Relaxed structures from a DFT study of HfCl4 adsorbed on Si0.5Ge0.5(100), with OH on each dimer's Si and H on its Ge, on alternate sides of the row

They can include metastable forms and reference structures, such as a clean host or a free molecule. Learned potentials proposed many of the starting structures, and made any amorphous part.

A slab (Cl4Ge28H24HfO4Si28), relaxed in r2SCAN+rVV10 with the first 32 atoms held:
89
Lattice="11.0667 0 0 0 11.0667 0 0 0 32" pbc="T T F"
H 3.598 0.842 5.015
H 9.121 0.841 5.006
H 4.704 1.916 5.021
H 10.257 1.954 5.036
H 0.807 3.582 5.037
H 6.372 3.599 5.017
H 1.93 4.685 5.029
H 7.483 4.721 5.046
H 9.133 6.326 5.044
H 3.584 6.371 5
H 4.724 7.489 5.036
H 10.237 7.505 5.044
H 0.831 9.102 5.049
H 6.342 9.119 5.042
H 1.928 10.234 5.017
H 7.467 10.225 5.018
Ge 2.767 0 5.959
Ge 8.3 0 5.959
Si 0 2.767 5.959
Ge 5.533 2.767 5.959
Ge 2.767 5.533 5.959
Si 8.3 5.533 5.959
Si 0 8.3 5.959
Si 5.533 8.3 5.959
Si 1.383 1.383 7.343
Ge 6.917 1.383 7.343
Si 4.15 4.15 7.343
Ge 9.683 4.15 7.343
Si 1.383 6.917 7.343
Si 6.917 6.917 7.343
Ge 4.15 9.683 7.343
Ge 9.683 9.683 7.343
Si 2.725 2.81 8.672
Si 0.048 5.519 8.704
Ge 5.539 5.525 8.722
Ge 2.754 8.274 8.74
Si 8.261 8.307 8.688
Si 5.55 11.052 8.716
Ge 11.06 0.042 8.76
Ge 8.331 2.736 8.787
Ge 4.122 1.395 9.988
Ge 9.665 6.91 9.994
Si 1.367 4.131 10.127
Si 6.934 4.152 10.07
Si 1.387 9.691 10.052
Si 9.705 1.389 10.229
Ge 4.167 6.914 10.212
Ge 6.916 9.678 10.168
Si 2.752 11.064 11.333
Ge 5.536 2.771 11.399
Si 8.28 5.543 11.354
Ge 11.051 8.331 11.392
Si 0.03 2.762 11.556
Ge 2.737 5.487 11.605
Si 5.553 8.302 11.616
Ge 8.344 11.053 11.665
Si 1.43 1.282 12.797
Ge 9.642 4.231 12.831
Si 6.993 6.847 12.837
Si 4.081 9.765 12.782
Ge 1.3 6.967 12.93
Ge 6.85 1.443 12.986
Ge 4.224 4.097 12.968
Si 9.778 9.609 12.963
Si 4.931 0.479 14.046
Ge 3.2 2.204 14.12
Si 6.064 5.116 14.14
Si 10.536 6.014 14.138
Ge 8.807 7.753 14.13
Ge 2.286 8.875 14.094
Si 0.536 10.59 14.11
Ge 7.787 3.364 14.168
H 2.729 8.569 15.543
H 2.762 2.488 15.559
H 8.239 3.055 15.603
O 10.868 5.434 15.65
O 5.736 5.707 15.647
H 8.379 8.063 15.569
O 0.358 10.976 15.702
O 5.21 10.964 15.659
H 4.653 10.207 15.894
H 10.559 0.194 16.016
Cl 8.235 11.029 16.073
H 5.576 5.058 16.341
H 0.078 6.059 16.325
Cl 5.411 2.637 17.104
Hf 6.419 0.542 17.457
Cl 5.167 9.887 18.418
Cl 7.663 1.112 19.332

A slab (Cl4Ge28H24HfO4Si28), relaxed in r2SCAN+rVV10 with the first 32 atoms held:
89
Lattice="11.0667 0 0 0 11.0667 0 0 0 32" pbc="T T F"
H 3.598 0.842 5.015
H 9.121 0.841 5.006
H 4.704 1.916 5.021
H 10.257 1.954 5.036
H 0.807 3.582 5.037
H 6.372 3.599 5.017
H 1.93 4.685 5.029
H 7.483 4.721 5.046
H 9.133 6.326 5.044
H 3.584 6.371 5
H 4.724 7.489 5.036
H 10.237 7.505 5.044
H 0.831 9.102 5.049
H 6.342 9.119 5.042
H 1.928 10.234 5.017
H 7.467 10.225 5.018
Ge 2.767 0 5.959
Ge 8.3 0 5.959
Si 0 2.767 5.959
Ge 5.533 2.767 5.959
Ge 2.767 5.533 5.959
Si 8.3 5.533 5.959
Si 0 8.3 5.959
Si 5.533 8.3 5.959
Si 1.383 1.383 7.343
Ge 6.917 1.383 7.343
Si 4.15 4.15 7.343
Ge 9.683 4.15 7.343
Si 1.383 6.917 7.343
Si 6.917 6.917 7.343
Ge 4.15 9.683 7.343
Ge 9.683 9.683 7.343
Si 2.727 2.81 8.675
Si 0.05 5.517 8.704
Ge 5.53 5.531 8.72
Ge 2.752 8.274 8.743
Si 8.258 8.307 8.687
Si 5.546 11.053 8.716
Ge 0.003 0.035 8.761
Ge 8.333 2.737 8.785
Ge 4.118 1.393 9.993
Ge 9.668 6.91 9.989
Si 1.375 4.137 10.133
Si 6.924 4.152 10.054
Si 1.397 9.69 10.067
Si 9.718 1.391 10.22
Ge 4.154 6.91 10.222
Ge 6.905 9.67 10.163
Si 8.26 5.551 11.333
Ge 5.533 2.781 11.39
Ge 11.056 8.316 11.397
Si 2.767 11.059 11.355
Si 0.05 2.758 11.554
Ge 2.735 5.482 11.641
Si 5.532 8.303 11.62
Ge 8.346 11.056 11.629
Si 1.458 1.296 12.819
Ge 9.629 4.227 12.789
Si 6.965 6.835 12.825
Si 4.086 9.767 12.819
Ge 6.838 1.419 12.938
Si 9.776 9.622 12.928
Ge 4.226 4.077 12.996
Ge 1.314 6.988 12.979
Si 5.003 0.423 14.119
Ge 7.797 3.322 14.131
Si 10.467 6.062 14.063
Ge 8.75 7.803 14.103
Ge 2.272 8.914 14.136
Si 0.502 10.628 14.098
Ge 3.264 2.154 14.154
Si 6.091 5.075 14.15
H 8.322 8.115 15.539
O 0.161 0.15 15.605
H 2.835 2.451 15.597
H 8.254 3.017 15.575
H 2.715 8.601 15.571
O 5.356 10.896 15.623
O 5.9 5.457 15.741
O 10.723 5.471 15.672
H 10.166 4.708 15.894
H 5.037 5.758 16.048
Cl 2.688 5.486 16.094
H 5.668 0.445 16.29
H 0 10.57 16.3
Cl 11 8.172 17.158
Hf 0.876 6.045 17.486
Cl 10.649 4.31 18.379
Cl 2.102 6.524 19.397

A slab (Cl4Ge28H24HfO4Si28), relaxed in r2SCAN+rVV10 with the first 32 atoms held:
89
Lattice="11.0667 0 0 0 11.0667 0 0 0 32" pbc="T T F"
H 3.598 0.842 5.015
H 9.121 0.841 5.006
H 4.704 1.916 5.021
H 10.257 1.954 5.036
H 0.807 3.582 5.037
H 6.372 3.599 5.017
H 1.93 4.685 5.029
H 7.483 4.721 5.046
H 9.133 6.326 5.044
H 3.584 6.371 5
H 4.724 7.489 5.036
H 10.237 7.505 5.044
H 0.831 9.102 5.049
H 6.342 9.119 5.042
H 1.928 10.234 5.017
H 7.467 10.225 5.018
Ge 2.767 0 5.959
Ge 8.3 0 5.959
Si 0 2.767 5.959
Ge 5.533 2.767 5.959
Ge 2.767 5.533 5.959
Si 8.3 5.533 5.959
Si 0 8.3 5.959
Si 5.533 8.3 5.959
Si 1.383 1.383 7.343
Ge 6.917 1.383 7.343
Si 4.15 4.15 7.343
Ge 9.683 4.15 7.343
Si 1.383 6.917 7.343
Si 6.917 6.917 7.343
Ge 4.15 9.683 7.343
Ge 9.683 9.683 7.343
Si 2.724 2.81 8.674
Si 0.05 5.514 8.703
Ge 5.536 5.529 8.722
Ge 2.755 8.274 8.742
Si 8.259 8.304 8.687
Si 5.546 11.054 8.715
Ge 11.065 0.042 8.759
Ge 8.332 2.739 8.788
Ge 4.113 1.391 9.99
Ge 9.666 6.902 9.987
Si 1.371 4.132 10.134
Si 6.934 4.158 10.068
Si 1.392 9.694 10.055
Si 9.72 1.4 10.226
Ge 4.16 6.909 10.22
Ge 6.906 9.672 10.16
Ge 5.523 2.785 11.386
Si 8.282 5.544 11.359
Ge 11.058 8.316 11.374
Si 2.754 11.061 11.351
Si 0.048 2.762 11.572
Ge 2.73 5.486 11.626
Si 5.541 8.305 11.62
Ge 8.352 11.05 11.627
Si 1.448 1.282 12.83
Ge 9.658 4.241 12.842
Si 6.989 6.855 12.833
Si 4.067 9.752 12.806
Ge 6.852 1.434 12.928
Ge 1.296 6.983 12.946
Si 9.79 9.616 12.914
Ge 4.225 4.091 12.989
Si 4.971 0.462 14.034
Ge 7.772 3.35 14.118
Si 6.066 5.13 14.146
Ge 8.797 7.79 14.111
Ge 2.269 8.885 14.132
Si 0.505 10.596 14.118
Ge 3.234 2.185 14.165
Si 10.527 6.039 14.157
H 8.357 8.174 15.538
H 2.831 2.461 15.614
H 8.223 2.988 15.564
O 5.776 5.73 15.649
H 2.701 8.537 15.563
H 8.218 10.491 15.574
O 10.833 5.457 15.669
O 0.168 10.989 15.672
H 10.302 0.145 15.864
O 8.505 0.276 15.922
Cl 5.467 10.741 15.963
H 5.663 5.076 16.352
H 0.019 6.069 16.364
Cl 5.67 2.847 17.093
Hf 7.533 1.352 17.233
Cl 9.257 2.613 18.126
Cl 7.066 10.99 18.99
